Relaxed surfaces of GdNiAl2 (Cmcm)

Miller indices refer to the conventional cell with roughly a = 4.0 Å, b = 10.5 Å, c = 6.9 Å. A slab's termination, or an adsorbate's site, needn't be the most stable one. Unless it was free, the lattice is the bulk crystal's, which may come from another functional.

A (100) slab (20 Al, 10 Gd and 10 Ni atoms, net moment 75.5 μB), relaxed in r2SCAN:
40
Lattice="6.866 0 0 0 10.3571 0 0 0 23.4877" pbc="T T F"
Gd 5.15 0.584 7.723
Al 3.789 3.478 7.723
Al 6.51 3.478 7.723
Al 0.356 6.879 7.723
Al 3.077 6.879 7.723
Gd 1.717 9.773 7.723
Ni 1.717 2.238 7.794
Ni 5.15 8.119 7.794
Al 0.385 1.652 9.723
Al 3.048 1.652 9.723
Ni 5.15 2.918 9.749
Gd 1.717 4.567 9.691
Gd 5.15 5.79 9.691
Ni 1.717 7.439 9.749
Al 3.818 8.705 9.723
Al 6.481 8.705 9.723
Gd 5.15 0.611 11.744
Ni 1.717 2.209 11.744
Al 3.802 3.497 11.744
Al 6.497 3.497 11.744
Al 0.369 6.86 11.744
Al 3.064 6.86 11.744
Ni 5.15 8.148 11.744
Gd 1.717 9.746 11.744
Ni 5.15 2.918 13.739
Ni 1.717 7.439 13.739
Al 0.385 1.652 13.764
Al 3.048 1.652 13.764
Gd 1.717 4.567 13.796
Gd 5.15 5.79 13.796
Al 3.818 8.705 13.764
Al 6.481 8.705 13.764
Ni 1.717 2.238 15.693
Ni 5.15 8.119 15.693
Gd 5.15 0.584 15.765
Al 3.789 3.478 15.765
Al 6.51 3.478 15.765
Al 0.356 6.879 15.765
Al 3.077 6.879 15.765
Gd 1.717 9.773 15.765

A (100) slab with F added as an adsorbate (20 Al, 1 F, 10 Gd and 10 Ni atoms, net moment 74.3 μB), relaxed in r2SCAN with the first 24 atoms held:
41
Lattice="6.866 0 0 0 10.3571 0 0 0 23.4877" pbc="T T F"
Gd 5.15 0.584 6.473
Ni 1.717 2.238 6.544
Al 3.789 3.478 6.473
Al 6.51 3.478 6.473
Al 0.356 6.879 6.473
Al 3.077 6.879 6.473
Ni 5.15 8.119 6.544
Gd 1.717 9.773 6.473
Gd 1.717 4.567 8.441
Gd 5.15 5.79 8.441
Al 0.385 1.652 8.473
Al 3.048 1.652 8.473
Ni 5.15 2.918 8.499
Ni 1.717 7.439 8.499
Al 3.818 8.705 8.473
Al 6.481 8.705 8.473
Gd 5.15 0.611 10.494
Ni 1.717 2.209 10.494
Al 3.802 3.497 10.494
Al 6.497 3.497 10.494
Al 0.369 6.86 10.494
Al 3.064 6.86 10.494
Ni 5.15 8.148 10.494
Gd 1.717 9.746 10.494
Al 0.375 1.632 12.526
Al 3.066 1.587 12.535
Ni 5.133 2.921 12.47
Gd 1.742 4.535 12.523
Gd 5.124 5.822 12.523
Ni 1.733 7.436 12.47
Al 6.491 8.725 12.526
Al 3.8 8.77 12.535
Ni 1.744 2.33 14.399
Al 6.507 3.595 14.435
Al 0.359 6.762 14.435
Ni 5.122 8.027 14.399
Al 3.83 3.507 14.505
Al 3.036 6.85 14.505
Gd 5.226 0.598 14.668
Gd 1.64 9.759 14.668
F 0 0 16.047
